Relaxed point defects in MnTi2O6 (P21/c)

Each is one defect in a periodic cell, named by the atoms that it adds and removes. Nearby atoms may have rearranged, and its site needn't be the most stable one. Unless it was free, the lattice is the bulk crystal's, which may come from another functional.

One O vacancy (Mn14O83Ti28), relaxed in r2SCAN:
125
Lattice="-7.8713 4.5321 5.3681 -0.9273 -4.5321 10.7286 -1.391 9.0643 16.0929" pbc="T T T"
O -1.865 1.36 2.467
O -1.037 -0.947 3.808
O -3.648 3.158 4.672
O -2.1 0.843 5.158
O -6.225 3.718 5.592
O -4.708 1.403 6.084
Ti -2.903 2.208 6.153
O -1.269 -1.343 6.476
O -1.265 3.182 6.479
Ti -5.328 4.364 7.161
O -3.751 3.613 7.36
O -2.347 1.398 7.855
Mn -0.697 -2.26 8.047
Mn -0.702 2.269 8.052
O -6.453 3.166 8.219
O -4.924 5.367 8.73
O -4.937 0.894 8.754
Ti -3.2 -0.014 8.896
Ti -3.156 4.599 9.018
O -1.502 -0.914 9.151
O -1.494 3.609 9.159
O -7.507 5.827 9.596
Ti -5.831 2.249 9.882
O -4.087 3.149 10.028
O -2.591 0.847 10.554
O -2.564 5.382 10.581
Mn -0.929 -0.004 10.723
Mn -8.313 4.513 10.728
O -6.676 3.664 10.918
O -5.173 1.385 11.438
O -5.173 5.905 11.423
Ti -3.413 -2.257 11.579
Ti -3.432 2.271 11.575
Ti -3.474 6.867 11.609
O -1.704 -1.386 11.802
O -1.726 3.18 11.84
O -7.76 5.453 12.294
Ti -6.064 -0.003 12.566
Ti -6.074 4.558 12.569
O -4.312 -0.878 12.718
O -4.334 3.642 12.703
O -2.825 1.428 13.247
O -2.827 5.903 13.195
Mn -1.161 2.267 13.415
Mn -1.19 6.798 13.385
Mn -1.195 -2.209 13.465
O -6.918 3.127 13.593
O -6.913 7.646 13.59
O -5.432 0.89 14.13
O -5.402 5.408 14.124
Ti -3.657 4.499 14.239
Ti -3.675 0.019 14.29
O -2.055 8.078 14.361
O -1.964 3.615 14.529
O -2.023 -0.835 14.613
O -8.006 1.361 14.998
O -8 5.879 14.986
Ti -6.314 2.248 15.245
Ti -6.292 6.774 15.245
O -4.567 3.143 15.396
O -4.568 7.674 15.378
O -3.046 5.399 15.906
O -3.091 0.892 15.964
Mn -1.411 9.004 16.006
Mn -1.421 0.026 16.11
Mn -1.39 4.546 16.091
Mn -8.771 9.047 16.105
O -7.14 3.701 16.264
O -7.131 8.206 16.275
O -5.709 1.39 16.844
O -5.631 5.922 16.812
Ti -3.88 6.805 16.924
Ti -3.895 2.317 16.96
O -2.206 3.203 17.216
O -2.203 7.758 17.242
O -8.239 5.441 17.682
O -8.22 9.971 17.659
Ti -6.534 4.549 17.928
Ti -6.545 9.095 17.937
O -4.794 3.673 18.068
O -4.802 8.178 18.055
O -3.288 1.438 18.628
O -3.28 5.948 18.594
Mn -1.624 2.279 18.792
O -7.348 3.078 18.923
O -7.376 7.653 18.957
O -5.879 5.411 19.498
O -5.859 9.948 19.496
Ti -4.126 4.529 19.63
Ti -4.11 9 19.575
O -2.427 3.629 19.887
O -8.473 5.895 20.365
O -8.47 10.425 20.351
Ti -6.767 2.233 20.578
Ti -6.766 6.783 20.613
Ti -6.76 11.303 20.601
O -5.016 3.125 20.724
O -5.022 7.681 20.741
O -3.515 5.389 21.281
O -7.622 3.678 21.619
O -7.608 8.225 21.638
O -6.105 5.926 22.172
Ti -4.359 6.815 22.306
O -2.662 3.167 22.523
O -8.688 10.003 23.024
O -8.699 5.47 23.054
Ti -7.031 4.546 23.274
Ti -6.994 9.077 23.293
O -5.276 3.651 23.403
O -5.257 8.195 23.423
O -3.758 5.961 23.957
Mn -9.488 11.332 24.135
O -7.84 7.667 24.328
O -6.356 5.409 24.838
Ti -4.607 4.541 24.991
O -8.922 5.884 25.724
O -8.911 10.411 25.707
Ti -7.216 6.778 25.977
O -5.483 7.677 26.108
O -4.003 5.373 26.615
Mn -9.723 9.067 26.825
O -8.069 8.215 27.006
O -6.566 5.923 27.539
O -9.157 9.982 28.403
O -8.319 7.656 29.694
